Relaxed structures: I4/mmm OsAl2(001) on I4/mmm Sr3Ti2O7(001)

8 cells of OsAl2(001) on 5 of Sr3Ti2O7(001), with [110] along [2-10]; the film is strained by −2.2% and −2.2% in the plane and +2.3% along its normal. The learned potential PET-MAD placed the film on the substrate, for up to three pairs of terminations. DFT then relaxed up to 6 Å on each side of the interface, with the rest of the substrate held and the rest of the film rigid, and the same atoms of each slab alone.

The interface (96 Al, 70 O, 48 Os, 30 Sr and 20 Ti atoms), relaxed in r2SCAN+rVV10:
264
Lattice="3.896 7.7921 0 -7.7921 3.896 0 0 0 57.6" pbc="T T F"
O -3.9 3.893 6.725
O -0.004 3.893 6.725
O -3.9 7.789 6.725
O -0.004 7.789 6.725
O 3.892 7.789 6.725
Sr -1.94 1.952 6.925
Sr -5.836 5.848 6.925
Sr -1.94 5.848 6.925
Sr 1.956 5.848 6.925
Sr -1.94 9.744 6.925
Ti -7.787 3.898 8.634
Ti -3.891 3.898 8.634
Ti 0.005 3.898 8.634
Ti -3.891 7.794 8.634
Ti 0.005 7.794 8.634
O -0.001 1.946 8.674
O -5.845 3.894 8.674
O -1.949 3.894 8.674
O 1.947 3.894 8.674
O -3.897 5.842 8.674
O -0.001 5.842 8.674
O -1.949 7.79 8.674
O 1.947 7.79 8.674
O -3.897 9.738 8.674
O -0.001 9.738 8.674
O -3.898 3.894 10.642
O -0.002 3.894 10.642
O -3.898 7.79 10.642
O -0.002 7.79 10.642
O 3.894 7.79 10.642
Sr -1.943 1.949 10.656
Sr -5.839 5.845 10.656
Sr -1.943 5.845 10.656
Sr 1.953 5.845 10.656
Sr -1.943 9.741 10.656
Ti 0 0 12.611
O -3.896 1.948 12.581
O 0 1.948 12.581
O -5.844 3.896 12.581
Ti -3.896 3.896 12.611
O -1.948 3.896 12.581
Ti 0 3.896 12.611
O 1.948 3.896 12.581
O -3.896 5.844 12.581
O 0 5.844 12.581
Ti -3.896 7.792 12.611
O -1.948 7.792 12.581
Ti 0 7.792 12.611
O 1.948 7.792 12.581
O -3.896 9.74 12.581
Sr -1.948 1.948 14.379
Sr -5.844 5.844 14.379
Sr -1.948 5.844 14.379
Sr 1.948 5.844 14.379
Sr -1.948 9.74 14.379
O 0 0 14.568
O -3.896 3.896 14.568
O 0 3.896 14.568
O -3.896 7.792 14.568
O 0 7.792 14.568
O -1.948 1.948 16.854
O -5.844 5.844 16.854
O -1.948 5.844 16.854
O 1.948 5.844 16.854
O -1.948 9.74 16.854
Sr 0 0 17.043
Sr -3.896 3.896 17.043
Sr 0 3.896 17.043
Sr -3.896 7.792 17.043
Sr 0 7.792 17.043
O -3.896 1.948 18.84
Ti -1.948 1.948 18.811
O 0 1.948 18.84
O -5.844 3.896 18.84
O -1.948 3.896 18.84
O 1.948 3.896 18.84
Ti -5.844 5.844 18.811
O -3.896 5.844 18.84
Ti -1.948 5.844 18.811
O 0 5.844 18.84
Ti 1.948 5.844 18.811
O -1.948 7.792 18.84
O 1.948 7.792 18.84
O -3.896 9.74 18.84
Ti -1.948 9.74 18.811
O -1.906 1.957 20.83
Sr -3.896 3.896 20.75
Sr 0.029 3.93 20.755
O -5.888 5.834 20.829
O 1.946 5.845 20.82
O -1.955 5.887 20.831
Sr -3.93 7.821 20.755
Sr 0.033 7.763 20.755
Sr 3.867 7.758 20.755
O -1.937 9.697 20.829
O -3.864 1.941 22.748
Ti -1.928 1.976 22.685
O -5.852 3.863 22.747
O -1.94 3.929 22.748
Ti -5.865 5.816 22.683
O -3.93 5.853 22.746
Ti -1.976 5.865 22.686
Ti -1.92 9.72 22.683
O 1.913 3.852 22.82
Ti 1.947 5.844 22.845
O -0.044 5.878 22.829
O 1.98 7.836 22.826
O -3.852 9.707 22.817
O -0.001 1.946 22.87
O -1.948 7.793 22.871
Sr -3.898 3.898 24.467
Sr -0.073 3.94 24.453
Sr -3.947 7.719 24.452
Sr 0.047 7.87 24.454
Sr -3.819 11.635 24.453
O 1.959 5.838 24.686
O -1.96 2.278 25.033
O -5.84 5.522 25.031
O -2.279 5.839 25.033
O -1.627 9.752 25.031
Al -2.01 2.603 26.818
Al -5.793 5.202 26.817
Al -2.602 5.792 26.818
Al -1.306 9.802 26.818
Al 1.043 3.975 27.322
Al 0.063 6.748 27.322
Al 2.837 7.729 27.32
Al -3.975 8.85 27.32
Os -3.903 3.903 28.114
Os -0.007 1.956 28.467
Os -0.946 4.851 28.538
Os -4.851 6.861 28.535
Os -1.955 7.799 28.467
Os 0.94 8.738 28.537
Os -2.965 10.748 28.534
Os 1.941 5.852 28.75
Al -2.02 2.943 29.703
Al -5.787 4.864 29.701
Al -2.943 5.787 29.702
Al -0.968 9.812 29.702
Al 0.964 3.842 29.9
Al -0.069 6.829 29.9
Al 2.919 7.861 29.899
Al -3.842 8.77 29.899
Al -0.007 1.955 31.345
Al -1.022 4.852 31.331
Al -4.852 6.785 31.331
Al -1.956 7.8 31.345
Al 0.941 8.814 31.331
Al -2.889 10.747 31.331
Al -3.904 3.903 31.37
Al 1.941 5.852 31.357
Os -1.955 2.929 32.7
Os 0.967 3.904 32.7
Os -5.851 4.878 32.7
Os -2.929 5.851 32.7
Os -0.007 6.825 32.7
Os 2.915 7.799 32.7
Os -3.904 8.774 32.7
Os -0.982 9.747 32.7
Al -0.008 1.956 34.056
Al -3.904 3.904 34.056
Al -0.982 4.878 34.056
Al 1.94 5.852 34.056
Al -4.878 6.826 34.056
Al -1.956 7.8 34.056
Al 0.966 8.774 34.056
Al -2.93 10.722 34.056
Al -1.956 2.93 35.58
Al 0.966 3.904 35.58
Al -5.852 4.878 35.58
Al -2.93 5.852 35.58
Al -0.008 6.826 35.58
Al 2.914 7.8 35.58
Al -3.904 8.774 35.58
Al -0.982 9.748 35.58
Os -0.007 1.956 36.936
Os -3.904 3.904 36.936
Os -0.982 4.878 36.936
Os 1.941 5.851 36.936
Os -4.878 6.825 36.936
Os -1.956 7.8 36.936
Os 0.967 8.774 36.936
Os -2.929 10.722 36.936
Al -1.956 2.93 38.292
Al 0.966 3.904 38.292
Al -5.852 4.878 38.292
Al -2.93 5.852 38.292
Al -0.008 6.826 38.292
Al 2.914 7.8 38.292
Al -3.904 8.774 38.292
Al -0.982 9.748 38.292
Al -0.008 1.956 39.817
Al -3.904 3.904 39.817
Al -0.982 4.878 39.817
Al 1.94 5.852 39.817
Al -4.878 6.826 39.817
Al -1.956 7.8 39.817
Al 0.966 8.774 39.817
Al -2.93 10.722 39.817
Os -1.955 2.929 41.173
Os 0.967 3.904 41.173
Os -5.851 4.878 41.173
Os -2.929 5.851 41.173
Os -0.007 6.825 41.173
Os 2.915 7.799 41.173
Os -3.904 8.774 41.173
Os -0.982 9.747 41.173
Al -0.008 1.956 42.529
Al -3.904 3.904 42.529
Al -0.982 4.878 42.529
Al 1.94 5.852 42.529
Al -4.878 6.826 42.529
Al -1.956 7.8 42.529
Al 0.966 8.774 42.529
Al -2.93 10.722 42.529
Al -1.956 2.93 44.053
Al 0.966 3.904 44.053
Al -5.852 4.878 44.053
Al -2.93 5.852 44.053
Al -0.008 6.826 44.053
Al 2.914 7.8 44.053
Al -3.904 8.774 44.053
Al -0.982 9.748 44.053
Os -0.007 1.956 45.409
Os -3.904 3.904 45.409
Os -0.982 4.878 45.409
Os 1.941 5.851 45.409
Os -4.878 6.825 45.409
Os -1.956 7.8 45.409
Os 0.967 8.774 45.409
Os -2.929 10.722 45.409
Al -1.955 2.931 46.732
Al 0.967 3.905 46.732
Al -5.851 4.879 46.732
Al -2.929 5.853 46.732
Al -0.007 6.827 46.732
Al 2.915 7.801 46.732
Al -3.903 8.775 46.732
Al -0.981 9.749 46.732
Al -0.004 1.958 48.269
Al -3.9 3.906 48.269
Al -0.978 4.88 48.269
Al 1.944 5.854 48.269
Al -4.874 6.828 48.269
Al -1.952 7.802 48.269
Al 0.97 8.776 48.269
Al -2.926 10.724 48.269
Os -1.95 2.932 49.597
Os 0.972 3.906 49.597
Os -5.846 4.88 49.597
Os -2.924 5.854 49.597
Os -0.002 6.828 49.597
Os 2.92 7.802 49.597
Os -3.898 8.776 49.597
Os -0.976 9.75 49.597
Al -0.002 1.96 50.956
Al -3.898 3.908 50.956
Al -0.976 4.882 50.956
Al 1.946 5.856 50.956
Al -4.872 6.83 50.956
Al -1.95 7.804 50.956
Al 0.972 8.778 50.956
Al -2.924 10.726 50.956

The strained slab of I4/mmm OsAl2(001) alone (96 Al and 48 Os atoms), relaxed in r2SCAN+rVV10:
144
Lattice="3.896 7.7921 0 -7.7921 3.896 0 0 0 38.4" pbc="T T F"
Al -1.96 2.928 7.283
Al 0.962 3.902 7.282
Al -5.856 4.876 7.282
Al -2.934 5.85 7.283
Al -0.012 6.824 7.282
Al 2.91 7.798 7.283
Al -3.908 8.772 7.283
Al -0.986 9.746 7.282
Os -0.012 1.954 8.67
Os -3.908 3.902 8.671
Os -0.986 4.876 8.671
Os 1.937 5.85 8.671
Os -4.882 6.824 8.671
Os -1.96 7.798 8.67
Os 0.962 8.772 8.671
Os -2.934 10.72 8.67
Al -1.959 2.928 9.979
Al 0.963 3.902 9.979
Al -5.856 4.876 9.979
Al -2.933 5.85 9.979
Al -0.012 6.824 9.979
Al 2.911 7.798 9.979
Al -3.907 8.772 9.979
Al -0.985 9.746 9.979
Al -0.01 1.955 11.496
Al -3.906 3.903 11.495
Al -0.984 4.877 11.496
Al 1.938 5.851 11.495
Al -4.88 6.825 11.495
Al -1.958 7.799 11.496
Al 0.964 8.773 11.495
Al -2.932 10.721 11.496
Os -1.958 2.929 12.844
Os 0.964 3.903 12.844
Os -5.854 4.877 12.844
Os -2.932 5.851 12.844
Os -0.01 6.825 12.844
Os 2.912 7.799 12.844
Os -3.906 8.773 12.844
Os -0.984 9.747 12.844
Al -0.011 1.955 14.2
Al -3.907 3.903 14.2
Al -0.985 4.877 14.2
Al 1.937 5.851 14.2
Al -4.881 6.825 14.2
Al -1.959 7.799 14.2
Al 0.963 8.773 14.2
Al -2.933 10.721 14.2
Al -1.959 2.93 15.725
Al 0.963 3.904 15.725
Al -5.855 4.878 15.725
Al -2.933 5.852 15.725
Al -0.011 6.826 15.725
Al 2.911 7.8 15.725
Al -3.907 8.774 15.725
Al -0.985 9.748 15.725
Os -0.01 1.955 17.081
Os -3.906 3.903 17.081
Os -0.984 4.877 17.081
Os 1.938 5.851 17.081
Os -4.88 6.825 17.081
Os -1.958 7.799 17.081
Os 0.964 8.773 17.081
Os -2.932 10.721 17.081
Al -1.959 2.929 18.437
Al 0.963 3.903 18.437
Al -5.855 4.877 18.437
Al -2.933 5.851 18.437
Al -0.011 6.825 18.437
Al 2.911 7.799 18.437
Al -3.907 8.773 18.437
Al -0.985 9.747 18.437
Al -0.011 1.956 19.961
Al -3.907 3.904 19.961
Al -0.985 4.878 19.961
Al 1.937 5.852 19.961
Al -4.881 6.826 19.961
Al -1.959 7.8 19.961
Al 0.963 8.774 19.961
Al -2.933 10.722 19.961
Os -1.958 2.929 21.317
Os 0.964 3.903 21.317
Os -5.854 4.877 21.317
Os -2.932 5.851 21.317
Os -0.01 6.825 21.317
Os 2.912 7.799 21.317
Os -3.906 8.773 21.317
Os -0.984 9.747 21.317
Al -0.011 1.955 22.674
Al -3.907 3.903 22.674
Al -0.985 4.877 22.674
Al 1.937 5.851 22.674
Al -4.881 6.825 22.674
Al -1.959 7.799 22.674
Al 0.963 8.773 22.674
Al -2.933 10.721 22.674
Al -1.959 2.93 24.198
Al 0.963 3.904 24.198
Al -5.855 4.878 24.198
Al -2.933 5.852 24.198
Al -0.011 6.826 24.198
Al 2.911 7.8 24.198
Al -3.907 8.774 24.198
Al -0.985 9.748 24.198
Os -0.01 1.955 25.554
Os -3.906 3.903 25.554
Os -0.984 4.877 25.554
Os 1.938 5.851 25.554
Os -4.88 6.825 25.554
Os -1.958 7.799 25.554
Os 0.964 8.773 25.554
Os -2.932 10.721 25.554
Al -1.957 2.93 26.876
Al 0.965 3.904 26.876
Al -5.853 4.878 26.876
Al -2.931 5.852 26.876
Al -0.009 6.826 26.876
Al 2.913 7.8 26.876
Al -3.905 8.774 26.876
Al -0.983 9.748 26.876
Al -0.006 1.957 28.414
Al -3.902 3.905 28.414
Al -0.98 4.879 28.414
Al 1.942 5.854 28.414
Al -4.876 6.827 28.414
Al -1.954 7.801 28.414
Al 0.968 8.775 28.414
Al -2.928 10.724 28.414
Os -1.952 2.932 29.742
Os 0.97 3.906 29.742
Os -5.849 4.88 29.742
Os -2.927 5.854 29.742
Os -0.004 6.828 29.742
Os 2.918 7.802 29.742
Os -3.901 8.776 29.742
Os -0.978 9.75 29.742
Al -0.004 1.959 31.101
Al -3.9 3.907 31.101
Al -0.978 4.881 31.101
Al 1.944 5.855 31.101
Al -4.874 6.83 31.101
Al -1.952 7.803 31.101
Al 0.97 8.777 31.101
Al -2.926 10.726 31.101
